Relaxed point defects in C15H16Mg12Br24 (P3)

Each is one defect in a periodic cell, named by the atoms that it adds and removes. Nearby atoms may have rearranged, and its site needn't be the most stable one. Unless it was free, the lattice is the bulk crystal's, which may come from another functional.

C in place of one Br atom (Br71C46H48Mg36, charge -1), relaxed in r2SCAN+rVV10:
201
Lattice="9.9998 5.7734 0 0 11.5468 0 0 0 30.6063" pbc="T T T"
H 2.876 4.488 0.037
H 4.681 6.02 0.041
H 2.453 6.815 0.037
H 9.111 6.817 0.032
H 6.207 10.246 0.012
H 1.35 11.795 0.024
H 8.026 11.795 0.01
H 5.777 12.597 0.01
H 9.541 16.03 0.029
C 3.335 1.929 1.026
C 0.003 7.7 1.026
C 6.667 7.698 1.034
C 0.952 2.754 1.079
C 5.241 3.579 1.078
C 2.861 4.413 1.143
C 0.478 5.224 1.076
C 7.143 5.224 1.085
C 4.751 6.047 1.147
C 2.391 6.867 1.143
C 9.057 6.867 1.139
C 4.285 8.525 1.079
C 1.909 9.349 1.078
C 8.575 9.349 1.072
C 6.194 10.185 1.12
C 3.81 10.997 1.067
C 1.42 11.821 1.13
C 8.087 11.821 1.117
C 5.724 12.642 1.117
C 7.619 14.302 1.07
C 9.528 15.96 1.135
C 1.919 1.66 1.525
C 3.814 3.286 1.53
C 0.939 6.606 1.529
C 7.608 6.606 1.535
C 5.251 7.435 1.535
C 0.48 9.06 1.526
C 7.146 9.061 1.522
C 4.758 9.897 1.544
C 2.391 10.721 1.547
C 9.055 10.721 1.543
C 4.275 12.379 1.516
C 8.584 13.207 1.516
C 6.193 14.03 1.543
C 1.422 4.122 1.556
C 5.722 4.946 1.561
C 2.859 8.259 1.557
C 9.525 8.258 1.553
C 8.09 15.668 1.554
C 0.005 0.002 1.674
C 3.334 5.775 1.687
C 6.669 11.549 1.652
H 1.983 1.701 2.625
H 3.825 3.206 2.63
H 0.866 6.634 2.629
H 7.542 6.637 2.635
H 5.313 7.483 2.635
H 0.487 8.983 2.627
H 7.152 8.995 2.622
H 4.726 9.877 2.646
H 2.437 10.702 2.649
H 9.089 10.704 2.645
H 4.214 12.407 2.616
H 8.642 13.244 2.616
H 6.191 14.065 2.645
H 1.381 4.096 2.658
H 5.763 4.917 2.664
H 2.859 8.306 2.659
H 9.521 8.305 2.656
H 8.054 15.635 2.656
C 3.33 5.776 3.226
C 0.014 11.549 3.211
C 6.675 11.552 3.188
H 0.464 0.909 3.615
H 3.885 4.93 3.635
H 2.32 5.712 3.634
H 9.009 5.705 3.624
H 3.785 6.678 3.635
H 0.58 10.709 3.617
H 7.229 10.708 3.595
H 5.668 11.493 3.599
H 7.132 12.454 3.592
Br 5.673 9.343 5.753
Br 5.661 13.743 5.789
Br 8.955 11.554 6.009
Br 5.591 5.773 6.076
Br 9.021 7.675 6.05
Br 9.024 15.423 6.061
Br 2.27 3.812 6.196
Br 2.266 7.742 6.212
Br 2.51 11.535 6.165
Mg 6.056 11.529 7.197
Mg 6.73 7.718 7.464
Mg 6.736 15.386 7.48
Mg 3.358 5.774 7.587
Mg 9.94 9.675 7.555
Mg 0.16 11.554 7.571
Mg 9.934 13.425 7.569
Mg 3.366 9.594 7.918
Mg 3.394 13.501 7.874
C 4.085 11.544 8.114
Br 7.643 9.701 8.911
Br 7.648 13.413 8.938
Br 7.835 5.784 8.99
Br 1.012 1.987 9.12
Br 4.537 3.923 9.125
Br 1.097 5.776 9.097
Br 4.543 7.623 9.127
Br 0.998 9.575 9.144
Br 2.222 3.85 12.289
Br 5.557 5.77 12.298
Br 2.222 7.69 12.29
Br 8.873 7.7 12.279
Br 5.547 9.625 12.278
Br 2.223 11.542 12.269
Br 8.88 11.542 12.276
Br 5.545 13.459 12.277
Br 8.872 15.387 12.28
Mg 9.995 5.772 13.726
Mg 6.664 7.698 13.748
Mg 3.328 9.625 13.742
Mg 9.994 9.621 13.738
Mg 6.661 11.545 13.739
Mg 3.328 13.464 13.74
Mg 9.993 13.469 13.738
Mg 6.663 15.39 13.746
Mg 3.333 5.772 13.755
Br 1.107 1.923 15.246
Br 1.106 9.626 15.247
Br 4.443 3.844 15.257
Br 1.105 5.774 15.254
Br 7.781 5.773 15.255
Br 4.444 7.704 15.257
Br 7.774 9.626 15.253
Br 4.441 11.547 15.255
Br 7.773 13.469 15.253
Br 2.222 3.849 18.52
Br 5.556 5.774 18.52
Br 2.223 7.699 18.52
Br 8.889 7.699 18.52
Br 5.557 9.622 18.521
Br 2.223 11.547 18.52
Br 8.889 11.546 18.521
Br 5.556 13.471 18.52
Br 8.89 15.396 18.52
Mg 0.001 0.002 19.996
Mg 3.335 1.926 19.996
Mg 0.001 3.851 19.997
Mg 6.668 3.851 19.997
Mg 3.335 5.775 19.996
Mg 0.001 7.7 19.996
Mg 6.668 7.7 19.997
Mg 3.334 9.625 19.997
Mg 6.668 11.549 19.997
Br 1.113 1.928 21.492
Br 4.445 3.852 21.493
Br 1.113 5.777 21.492
Br 7.779 5.777 21.493
Br 4.445 7.701 21.492
Br 1.112 9.626 21.493
Br 7.779 9.625 21.492
Br 4.446 11.55 21.493
Br 7.779 13.474 21.492
Br 2.219 3.85 24.776
Br 5.556 5.774 24.775
Br 2.221 7.701 24.777
Br 8.888 7.701 24.776
Br 5.553 9.623 24.776
Br 2.222 11.547 24.775
Br 8.889 11.547 24.774
Br 5.555 13.474 24.776
Br 8.886 15.397 24.777
Mg 3.332 1.928 26.273
Mg -0.001 3.853 26.278
Mg 6.666 3.853 26.278
Mg 3.333 5.777 26.271
Mg 9.999 5.777 26.271
Mg 6.665 7.702 26.274
Mg 3.333 9.626 26.278
Mg 6.665 11.551 26.269
Mg 9.998 13.475 26.273
Br 1.11 1.926 27.754
Br 4.439 3.858 27.752
Br 1.115 5.784 27.752
Br 7.781 5.784 27.753
Br 4.444 7.7 27.753
Br 1.106 9.631 27.752
Br 7.772 9.632 27.751
Br 4.448 11.557 27.75
Br 7.777 13.472 27.752
H 3.333 1.933 30.524
H 0.011 7.699 30.524
H 6.666 7.689 30.532
H 0.941 2.761 30.579
H 5.25 3.593 30.578
H 0.487 5.208 30.576
H 7.142 5.212 30.585
H 4.273 8.521 30.579
H 8.589 9.35 30.572
H 1.922 9.351 30.578
H 3.809 10.98 30.567
H 7.61 14.313 30.57

H in place of one C atom (Br72C44H49Mg36, charge +1), loosely relaxed in r2SCAN+rVV10:
201
Lattice="9.9998 5.7734 0 0 11.5468 0 0 0 30.6063" pbc="T T T"
H 3.136 1.923 0.048
H 8.648 9.289 0.035
H 8.029 11.766 0.005
H 5.776 12.593 0.005
H 9.539 16.181 0.002
H 2.86 4.439 0.055
H 9.186 6.814 0.128
H 0.988 2.668 0.153
H 1.821 11.338 0.47
C 1.93 9.26 0.792
C 3.877 10.982 0.872
C 9.992 13.468 0.944
C 5.241 3.567 1.043
C 7.141 5.221 1.043
C 6.69 7.701 1.012
C 4.313 8.508 0.957
C 7.623 14.285 1.016
C 3.3 1.924 1.141
C 0.474 5.232 1.061
C 4.756 6.039 1.087
C 2.402 6.841 1.054
C 8.59 9.336 1.137
C 6.217 10.174 1.097
C 2.41 10.652 1.081
C 8.086 11.812 1.109
C 5.72 12.635 1.108
C 9.571 15.985 1.081
C 2.864 4.408 1.16
C 9.101 6.871 1.222
C 0.96 2.778 1.251
C 2.872 8.241 1.398
C 0.521 9.053 1.387
C 4.762 9.882 1.44
C 5.713 4.937 1.517
C 0.944 6.62 1.462
C 5.254 7.426 1.468
C 7.148 9.055 1.541
C 4.26 12.339 1.495
C 8.589 13.206 1.481
C 6.191 14.03 1.522
C 8.058 15.656 1.516
C 3.833 3.295 1.561
C 1.416 4.178 1.608
C 3.341 5.783 1.649
C 7.564 6.585 1.555
C 9.061 10.732 1.562
C 6.668 11.543 1.648
C 9.524 8.27 1.697
C 9.708 5.693 1.832
H 1.549 12.388 1.835
C 1.954 1.833 1.855
H 2.209 10.821 2.145
H 2.833 8.37 2.492
H 0.638 8.992 2.479
H 4.652 9.872 2.539
H 5.752 4.914 2.619
H 0.888 6.681 2.562
H 5.282 7.494 2.567
H 7.11 8.98 2.64
H 4.204 12.226 2.591
H 8.663 13.263 2.581
H 6.207 14.082 2.623
H 8.035 15.603 2.613
H 3.906 3.263 2.661
H 1.381 4.238 2.708
H 7.474 6.6 2.652
H 9.112 10.752 2.663
H 9.468 8.315 2.797
H 2.097 2.068 2.924
C 3.344 5.847 3.185
C 6.668 11.54 3.185
C 9.939 17.212 3.294
H 3.899 5.019 3.626
H 2.338 5.799 3.597
H 3.794 6.766 3.557
H 0.589 10.623 3.608
H 7.262 10.725 3.595
H 5.665 11.428 3.595
H 7.079 12.463 3.592
H 0.321 0.834 3.676
H 8.976 5.498 3.793
Br 2.201 3.829 6.042
Br 5.535 9.594 6.046
Br 2.22 11.542 6.043
Br 5.53 13.487 6.048
Br 5.572 5.765 6.054
Br 2.194 7.712 6.054
Br 8.865 7.704 6.054
Br 8.901 11.542 6.053
Br 8.86 15.363 6.069
Mg 3.322 5.773 7.54
Mg 6.654 11.543 7.539
Mg 3.323 1.926 7.568
Mg 6.644 3.841 7.589
Mg 9.991 5.771 7.573
Mg 6.649 7.697 7.582
Mg 3.325 9.616 7.57
Mg 9.992 9.626 7.576
Mg 9.994 13.456 7.591
Br 1.102 1.922 9.03
Br 4.421 3.859 9.028
Br 1.115 5.768 9.034
Br 7.775 5.772 9.034
Br 4.428 7.688 9.028
Br 1.1 9.628 9.033
Br 7.763 9.63 9.024
Br 4.439 11.545 9.021
Br 7.762 13.458 9.032
Br 2.221 3.847 12.281
Br 5.554 5.771 12.281
Br 2.22 7.696 12.282
Br 8.888 7.696 12.281
Br 5.553 9.619 12.278
Br 2.222 11.545 12.281
Br 8.888 11.544 12.281
Br 5.554 13.469 12.279
Br 8.887 15.392 12.28
Mg -0.001 -0.001 13.778
Mg 3.333 1.924 13.779
Mg -0.001 3.848 13.779
Mg 6.666 3.848 13.777
Mg 3.332 5.773 13.779
Mg 0 7.697 13.779
Mg 6.666 7.697 13.778
Mg 3.333 9.621 13.778
Mg 6.666 11.545 13.777
Br 1.111 1.925 15.261
Br 4.445 3.85 15.26
Br 1.111 5.775 15.261
Br 7.777 5.774 15.259
Br 4.445 7.699 15.26
Br 1.111 9.624 15.26
Br 7.777 9.623 15.26
Br 4.444 11.548 15.26
Br 7.777 13.472 15.259
Br 2.22 3.845 18.529
Br 5.553 5.77 18.529
Br 2.219 7.693 18.53
Br 8.885 7.692 18.528
Br 5.551 9.618 18.529
Br 2.219 11.544 18.529
Br 8.886 11.545 18.528
Br 5.554 13.468 18.529
Br 8.884 15.393 18.529
Mg 3.33 1.925 20.008
Mg 6.663 3.849 20.009
Mg 3.331 5.773 20.008
Mg 9.997 5.773 20.007
Mg 6.663 7.698 20.006
Mg 3.33 9.622 20.008
Mg 9.997 9.622 20.006
Mg 6.663 11.547 20.006
Mg 9.997 13.471 20.009
Br 1.109 1.929 21.506
Br 4.443 3.853 21.507
Br 1.109 5.776 21.507
Br 7.777 5.777 21.505
Br 4.444 7.7 21.506
Br 1.11 9.626 21.506
Br 7.776 9.626 21.503
Br 4.443 11.551 21.505
Br 7.776 13.474 21.507
Br 2.212 3.866 24.788
Br 5.559 5.792 24.784
Br 2.218 7.715 24.768
Br 8.887 7.725 24.791
Br 5.558 9.638 24.767
Br 2.217 11.579 24.772
Br 8.89 11.556 24.78
Br 5.554 13.496 24.773
Br 8.877 15.42 24.777
Mg 3.333 1.951 26.238
Mg 6.661 3.867 26.241
Mg 3.331 5.795 26.234
Mg 9.998 5.804 26.228
Mg 6.663 7.724 26.24
Mg 3.332 9.646 26.215
Mg 6.668 11.568 26.223
Mg 9.997 13.491 26.223
Mg 9.999 9.645 26.265
Br 4.439 7.724 27.74
Br 1.099 9.66 27.73
Br 4.449 11.575 27.728
Br 7.782 13.49 27.749
Br 1.112 1.943 27.778
Br 4.44 3.878 27.758
Br 1.113 5.808 27.76
Br 7.78 5.801 27.768
Br 7.77 9.651 27.768
H 1.888 9.09 30.315
H 4.07 11.035 30.397
H 9.965 13.43 30.446
H 5.224 3.561 30.547
H 7.15 5.235 30.549
H 6.74 7.694 30.516
H 4.347 8.491 30.462
H 7.606 14.293 30.522
H 0.475 5.165 30.565
H 4.682 5.996 30.591
H 2.459 6.734 30.562
H 6.286 10.232 30.601

H in place of one C atom (Br72C44H49Mg36, charge -1), loosely relaxed in r2SCAN+rVV10:
201
Lattice="9.9998 5.7734 0 0 11.5468 0 0 0 30.6063" pbc="T T T"
H 4.171 8.549 0.036
H 8.489 9.394 -0.001
H 3.528 10.979 0.028
H 5.749 12.612 0.039
H 7.176 5.211 0.073
H 4.666 6.079 0.068
H 9.203 6.686 0.122
H 2.36 6.891 0.101
H 6.123 10.282 0.07
H 7.952 11.841 0.094
H 9.941 13.539 0.064
H 7.604 14.349 0.079
H 1.774 9.39 0.154
H 9.537 16.013 0.246
H 1.578 0.932 0.474
C 3.344 2.039 0.82
C 0.896 2.883 0.872
C 1.888 1.781 1.072
C 5.219 3.639 1.079
C 2.824 4.486 1.068
C 0.412 5.279 1.097
C 6.65 7.719 1.092
C 4.211 8.559 1.141
C 8.516 9.364 1.102
C 3.609 11.06 1.125
C 5.644 12.663 1.138
C 7.133 5.248 1.176
C 4.719 6.093 1.173
C 9.133 6.84 1.21
C 2.328 6.901 1.207
C 6.101 10.216 1.174
C 8.01 11.835 1.199
C 9.93 13.482 1.169
C 7.565 14.314 1.184
C 1.803 9.354 1.256
C 9.488 15.933 1.344
C 3.77 3.352 1.432
C 1.385 4.176 1.468
C 9.545 8.285 1.51
C 4.155 12.452 1.465
C 5.69 4.992 1.6
C 0.88 6.617 1.613
C 7.622 6.624 1.606
C 5.214 7.47 1.582
C 7.088 9.088 1.577
C 4.639 9.945 1.594
C 8.998 10.732 1.588
C 8.509 13.204 1.635
C 6.113 14.055 1.582
C 3.293 5.804 1.687
C 2.801 8.265 1.663
C 0.403 9.022 1.732
C 2.224 10.689 1.741
C 6.576 11.573 1.709
C 8.025 15.672 1.706
C 9.98 17.235 1.878
H 1.819 1.489 2.127
H 3.708 3.207 2.526
H 1.368 4.049 2.567
H 9.67 8.375 2.606
H 4.022 12.583 2.555
H 5.698 4.955 2.704
H 0.822 6.597 2.717
H 7.555 6.678 2.709
H 5.271 7.513 2.686
H 7.105 9.023 2.68
H 4.606 9.932 2.697
H 9.052 10.69 2.693
H 8.552 13.225 2.739
H 6.055 14.092 2.685
H 2.843 8.28 2.767
H 0.421 8.914 2.834
H 2.273 10.77 2.834
H 7.932 15.652 2.809
C 3.293 5.73 3.225
C 6.537 11.585 3.246
C 0.038 0.041 3.371
H 3.806 4.841 3.593
H 2.283 5.707 3.632
H 5.513 11.572 3.623
H 0.638 0.905 3.681
H 3.796 6.592 3.667
H 7.052 10.723 3.671
H 7.014 12.475 3.658
H 9.042 5.959 3.81
H 0.47 10.702 3.839
Br 2.211 3.835 6.087
Br 5.578 5.782 6.082
Br 2.211 7.727 6.082
Br 8.878 7.734 6.1
Br 5.543 9.611 6.088
Br 2.255 11.555 6.105
Br 8.906 11.559 6.076
Br 5.542 13.502 6.093
Br 8.873 15.382 6.092
Mg 0.003 0.012 7.543
Mg 3.334 5.784 7.53
Mg 6.667 11.559 7.539
Mg 3.335 1.937 7.587
Mg 0.001 3.864 7.576
Mg 6.666 3.86 7.578
Mg -0.001 7.709 7.571
Mg 6.667 7.71 7.577
Mg 3.336 9.631 7.581
Br 1.107 1.931 9.065
Br 4.44 3.877 9.059
Br 1.123 5.789 9.051
Br 7.79 5.787 9.058
Br 4.441 7.698 9.054
Br 1.106 9.641 9.057
Br 7.774 9.65 9.058
Br 4.463 11.561 9.064
Br 7.775 13.474 9.056
Br 2.223 3.849 12.28
Br 5.557 5.772 12.28
Br 2.222 7.696 12.279
Br 8.889 7.698 12.279
Br 5.557 9.621 12.281
Br 2.223 11.546 12.279
Br 8.891 11.546 12.28
Br 5.557 13.472 12.279
Br 8.889 15.394 12.278
Mg 0.003 0 13.772
Mg 0.002 3.849 13.773
Mg 3.336 5.774 13.772
Mg 0.002 7.698 13.773
Mg 6.669 7.699 13.773
Mg 3.336 9.623 13.772
Mg 6.669 11.548 13.772
Mg 3.336 13.472 13.772
Mg 6.669 15.396 13.773
Br 1.115 1.928 15.248
Br 4.448 3.851 15.249
Br 1.116 5.774 15.25
Br 7.782 5.775 15.248
Br 4.448 7.699 15.248
Br 1.115 9.622 15.248
Br 7.783 9.625 15.25
Br 4.45 11.55 15.249
Br 7.782 13.473 15.249
Br 2.266 3.839 18.456
Br 5.597 5.762 18.452
Br 2.265 7.685 18.457
Br 8.933 7.685 18.458
Br 5.596 9.609 18.456
Br 2.262 11.536 18.463
Br 8.936 11.536 18.454
Br 5.595 13.465 18.455
Br 8.933 15.386 18.458
Mg 0.043 3.836 19.966
Mg 3.379 5.765 19.961
Mg 0.044 7.693 19.969
Mg 6.716 7.688 19.964
Mg 3.375 9.616 19.972
Mg 0.046 11.538 19.982
Mg 6.71 11.539 19.961
Mg 3.375 13.46 19.971
Mg 6.717 15.388 19.965
Br 1.161 1.921 21.428
Br 4.498 3.843 21.417
Br 1.159 5.763 21.418
Br 7.826 5.766 21.424
Br 4.499 7.688 21.417
Br 1.161 9.61 21.43
Br 7.825 9.617 21.417
Br 4.498 11.539 21.426
Br 7.824 13.459 21.42
Br 2.391 3.779 24.563
Br 5.734 5.678 24.633
Br 2.395 7.578 24.565
Br 9.001 7.651 24.649
Br 5.709 9.554 24.636
Br 8.975 11.457 24.597
Br 5.713 13.357 24.634
Br 2.378 11.451 24.7
Br 9.007 15.264 24.667
Mg 0.109 3.743 26.007
Mg 0.111 7.611 26.011
Mg 3.491 5.68 26.093
Mg 6.882 7.624 26.086
Mg 3.473 9.56 26.053
Mg 3.47 13.344 26.051
Mg 6.881 15.286 26.093
Mg 6.786 11.457 26.175
Br 1.236 5.671 27.522
Br 4.628 3.754 27.563
Br 4.635 7.603 27.57
Br 7.922 9.556 27.649
Br 1.384 2.135 27.658
Br 1.406 9.185 27.667
Br 4.575 11.458 27.667
Br 7.922 13.358 27.658
Br 7.786 5.687 27.769
Mg 0.322 11.432 28.18
H 0.813 11.382 29.789
H 3.549 2.06 30.341
H 0.734 3.038 30.398
H 5.293 3.67 30.583
H 2.854 4.618 30.576
H 0.383 5.339 30.6
H 6.657 7.707 30.593

Br in place of one Mg atom (Br73C45H48Mg35, charge -1), loosely relaxed in r2SCAN+rVV10:
201
Lattice="9.9998 5.7734 0 0 11.5468 0 0 0 30.6063" pbc="T T T"
H 2.876 4.483 0.008
H 4.683 6.02 0.009
H 2.45 6.816 0.011
H 9.116 6.816 0.009
H 6.209 10.255 0.008
H 1.35 11.793 0.009
H 8.017 11.793 0.009
H 5.782 12.59 0.008
H 9.543 16.029 0.009
C 3.335 1.927 1.008
C 0.002 7.7 1.01
C 6.668 7.7 1.009
C 0.952 2.753 1.059
C 5.242 3.577 1.058
C 2.861 4.412 1.113
C 0.477 5.224 1.059
C 7.144 5.224 1.059
C 4.753 6.047 1.114
C 2.391 6.868 1.116
C 9.057 6.869 1.114
C 4.286 8.527 1.059
C 1.908 9.35 1.06
C 8.575 9.351 1.059
C 6.194 10.185 1.113
C 3.81 10.997 1.059
C 1.42 11.821 1.114
C 8.087 11.821 1.113
C 5.724 12.642 1.113
C 7.619 14.3 1.059
C 9.527 15.959 1.114
C 1.919 1.661 1.507
C 3.813 3.286 1.506
C 1.424 4.122 1.534
C 5.723 4.947 1.534
C 0.941 6.606 1.509
C 7.607 6.606 1.508
C 5.252 7.434 1.507
C 2.859 8.258 1.536
C 9.526 8.258 1.534
C 0.48 9.06 1.509
C 7.146 9.06 1.507
C 4.757 9.896 1.534
C 2.39 10.72 1.535
C 9.056 10.72 1.534
C 4.274 12.38 1.507
C 8.585 13.208 1.508
C 6.192 14.031 1.534
C 8.09 15.669 1.534
C 6.668 11.549 1.65
C 0.002 0.002 1.651
C 3.336 5.775 1.651
H 1.982 1.704 2.61
H 3.823 3.208 2.609
H 1.386 4.094 2.639
H 5.766 4.923 2.638
H 0.871 6.634 2.612
H 7.538 6.634 2.611
H 5.315 7.477 2.61
H 2.858 8.302 2.641
H 9.524 8.302 2.639
H 0.489 8.982 2.612
H 7.156 8.982 2.61
H 4.72 9.868 2.638
H 2.432 10.698 2.639
H 9.098 10.697 2.639
H 4.205 12.408 2.61
H 8.648 13.251 2.611
H 6.19 14.075 2.638
H 8.052 15.641 2.639
C 0.002 0.003 3.188
C 3.337 5.773 3.188
C 6.668 11.549 3.187
H 0.469 0.899 3.597
H 3.883 4.92 3.598
H 2.329 5.721 3.599
H 8.993 5.724 3.599
H 3.806 6.668 3.598
H 0.548 10.698 3.599
H 7.213 10.696 3.596
H 5.659 11.498 3.597
H 7.137 12.444 3.596
Br 2.223 3.806 6.031
Br 5.591 5.753 6.03
Br 2.234 7.672 5.991
Br 8.889 7.693 6.028
Br 5.559 9.556 5.981
Br 2.258 11.534 5.999
Br 8.94 11.51 5.98
Br 5.543 13.483 6.001
Br 8.881 15.353 6
Mg 6.681 11.517 7.444
Mg 3.347 5.748 7.523
Mg 0.014 7.659 7.489
Mg 3.359 9.591 7.489
Mg 0.013 11.521 7.499
Mg 3.342 13.451 7.54
Mg 6.678 15.376 7.539
Mg 0.009 3.824 7.552
Mg 6.683 7.676 7.554
Br 1.141 9.572 8.922
Br 4.488 11.514 8.946
Br 7.781 13.416 8.945
Br 1.116 1.883 9.003
Br 4.457 3.827 9.011
Br 7.811 5.747 9.004
Br 1.128 5.755 8.997
Br 4.451 7.673 8.997
Br 7.772 9.634 8.972
Br 0.404 10.821 12.11
Br 2.715 11.845 12.128
Br 8.381 15.093 12.139
Br 8.705 8.025 12.217
Br 2.182 7.741 12.346
Br 2.217 3.944 12.365
Br 5.479 5.814 12.363
Br 5.49 9.664 12.424
Br 8.873 11.61 12.429
Br 5.515 13.529 12.43
Mg 6.752 7.697 13.843
Mg 3.283 5.859 13.863
Mg 9.952 9.55 13.854
Mg 3.283 9.651 13.933
Mg 6.645 11.568 13.899
Mg 9.988 13.519 13.943
Mg 3.231 2.066 14.022
Mg 6.592 4 14.023
Br 1.077 1.976 15.317
Br 7.753 5.826 15.309
Br 4.451 7.728 15.347
Br 1.138 9.568 15.344
Br 4.386 3.941 15.435
Br 1.081 5.784 15.351
Br 7.733 9.68 15.397
Br 4.412 11.602 15.392
Br 7.73 13.521 15.395
Br 8.883 7.695 18.548
Br 2.217 11.54 18.548
Br 8.884 15.388 18.55
Br 2.217 3.844 18.561
Br 5.549 5.767 18.561
Br 2.222 7.684 18.556
Br 5.55 9.618 18.554
Br 8.882 11.542 18.556
Br 5.549 13.468 18.561
Mg 3.33 5.767 20.022
Mg 6.666 7.691 20.01
Mg 3.326 9.616 20.008
Mg 9.994 9.613 20.012
Mg 6.663 11.541 20.018
Mg 3.324 13.463 20.015
Mg 9.999 13.468 20.011
Mg 6.667 15.394 20.016
Mg 9.996 17.315 19.997
Br 1.106 1.917 21.529
Br 4.443 3.841 21.534
Br 1.104 5.769 21.533
Br 7.779 5.771 21.529
Br 4.444 7.698 21.532
Br 1.108 9.62 21.527
Br 7.771 9.617 21.531
Br 4.441 11.54 21.531
Br 7.776 13.466 21.53
Br 2.221 3.85 24.778
Br 5.557 5.774 24.777
Br 2.222 7.702 24.777
Br 8.889 7.702 24.778
Br 5.555 9.623 24.778
Br 2.225 11.547 24.776
Br 8.891 11.548 24.777
Br 5.557 13.476 24.778
Br 8.889 15.398 24.778
Mg 0.002 0.004 26.255
Mg 3.334 1.929 26.257
Mg 0.002 3.854 26.262
Mg 6.669 3.853 26.261
Mg 3.335 5.778 26.253
Mg 0 7.703 26.258
Mg 6.667 7.702 26.258
Mg 3.335 9.627 26.261
Mg 6.668 11.551 26.255
Br 1.114 1.928 27.757
Br 4.442 3.859 27.755
Br 1.12 5.786 27.754
Br 7.785 5.784 27.754
Br 4.445 7.701 27.757
Br 1.109 9.632 27.757
Br 7.775 9.631 27.755
Br 4.45 11.558 27.754
Br 7.78 13.474 27.758
H 0.004 7.697 30.51
H 6.669 7.697 30.508
H 3.336 13.47 30.508
H 0.942 2.757 30.56
H 5.255 3.582 30.559
H 0.48 5.208 30.561
H 7.146 5.207 30.56
H 4.274 8.53 30.561
H 1.922 9.354 30.561
H 8.589 9.355 30.56
H 3.812 10.98 30.56
H 7.609 14.304 30.56
